Hf2Ga5 (P4/mbm)

The starting structure is a guess, made by putting other elements into another crystal's structure, and relaxing or resizing it with learned potentials.

How was it computed?
PBEsol: plane-wave DFT (VASP), gave the structure
MACE-MPA-0: machine-learned potential, relaxed for itself

Computing times, on virtual CPUs of a shared Intel Xeon server
Method | k-points | One run
PBEsol (VASP) | 4×4×11 | not given
r2SCAN (GPAW) | 4×4×11 | 8 min on 8 CPUs
OFR2 (VASP) | 4×4×11 | not given
MACE-MPA-0 | n/a | under 1 s on 1 CPU
One run is the wall time to compute the 14-atom cell from scratch, at fixed geometry with those k-points, plus any analysis of its bands, orbitals and charges, which differs between methods.

The density of states is a broadened average over interpolated bands, and can be 20% or more from the value at the Fermi level itself.

What does the calculation predict?
Formation energy (eV/atom): PBEsol gives −0.353, MACE-MPA-0 gives −0.314
Volume per atom (Å³): PBEsol gives 17.98, MACE-MPA-0 gives 18.82
Bulk modulus (GPa): MACE-MPA-0 gives 75
Density of states within 0.4 eV of E_F (states/eV per atom): PBEsol gives 0.49
Highest phonon at Γ (cm⁻¹): PBEsol gives 229, MACE-MPA-0 gives 165

It has no band gap in PBEsol, and the states at the Fermi level are mainly Hf d and Ga p.

What is known of its stability?
At 0 K, PBEsol finds almost no stiffness against one strain.

Where are the atoms?
Tetragonal, P4/mbm (No. 127), with a = 9.302 Å, c = 2.910 Å
Ga 2c (0, 1/2, 1/2), 8j (0.059, 0.207, 1/2)
Hf 4g (0.319, 0.181, 0)